Relaxed structures: Fm-3m Au(110) on Pm-3m CsAu(110)

2 cells of Au(110) on 1 of CsAu(110), with [001] along [001]; the film is strained by +2.4% and +2.4% in the plane and −2.7% along its normal. The learned potential PET-MAD placed the film on the substrate, for up to three pairs of terminations. DFT then relaxed up to 6 Å on each side of the interface, with the rest of the substrate held and the rest of the film rigid, and the same atoms of each slab alone.

The interface (24 Au and 8 Cs atoms), relaxed in r2SCAN+rVV10:
32
Lattice="4.2097 0 0 0 5.9535 0 0 0 46.08" pbc="T T F"
Cs 0.002 2.978 6.537
Au 2.102 0.001 6.719
Au 2.101 2.978 9.496
Cs 4.209 0.001 9.591
Au 2.105 0 12.513
Cs 0 2.977 12.513
Cs 0 0 15.49
Au 2.105 2.977 15.49
Au 2.105 0 18.466
Cs 0 2.977 18.466
Cs 0 0 21.443
Au 2.105 2.977 21.443
Au 2.112 0.016 24.348
Cs 0.009 2.997 24.433
Cs 0.009 0.052 27.25
Au 2.116 3.036 27.553
Au 2.114 1.545 29.854
Au 2.114 4.535 29.854
Au 0.009 0.065 31.062
Au 0.01 3.042 31.093
Au 2.115 1.554 32.613
Au 2.116 4.54 32.613
Au 0.011 0.072 33.963
Au 0.011 3.049 33.972
Au 2.116 1.563 35.421
Au 2.116 4.54 35.421
Au 0.011 0.074 36.771
Au 0.011 3.051 36.771
Au 2.117 1.559 38.369
Au 2.117 4.536 38.369
Au 0.014 0.071 39.525
Au 0.014 3.047 39.525

The slab of Pm-3m CsAu(110) alone (8 Au and 8 Cs atoms), relaxed in r2SCAN+rVV10:
16
Lattice="4.2097 0 0 0 5.9535 0 0 0 34.56" pbc="T T F"
Cs 0.002 2.978 6.833
Au 2.102 0.001 7.015
Au 2.101 2.978 9.792
Cs 4.209 0.001 9.887
Au 2.105 0 12.809
Cs 0 2.977 12.809
Cs 0 0 15.786
Au 2.105 2.977 15.786
Au 2.105 0 18.762
Cs 0 2.977 18.762
Cs 0 0 21.739
Au 2.105 2.977 21.739
Cs 0 2.975 24.664
Au 2.106 5.951 24.755
Au 2.104 2.994 27.539
Cs 0.005 0.018 27.727

The strained slab of Fm-3m Au(110) alone (16 Au atoms), relaxed in r2SCAN+rVV10:
16
Lattice="4.2097 0 0 0 5.9535 0 0 0 23.04" pbc="T T F"
Au 2.129 1.582 6.724
Au 2.126 4.569 6.722
Au 0.02 0.092 7.902
Au 0.02 3.068 7.876
Au 2.119 1.551 9.467
Au 2.113 4.52 9.466
Au 0.015 0.061 10.802
Au 0.013 3.042 10.794
Au 2.123 1.565 12.265
Au 2.123 4.542 12.265
Au 0.018 0.076 13.615
Au 0.018 3.053 13.615
Au 2.125 1.562 15.213
Au 2.125 4.539 15.213
Au 0.021 0.073 16.369
Au 0.021 3.05 16.369
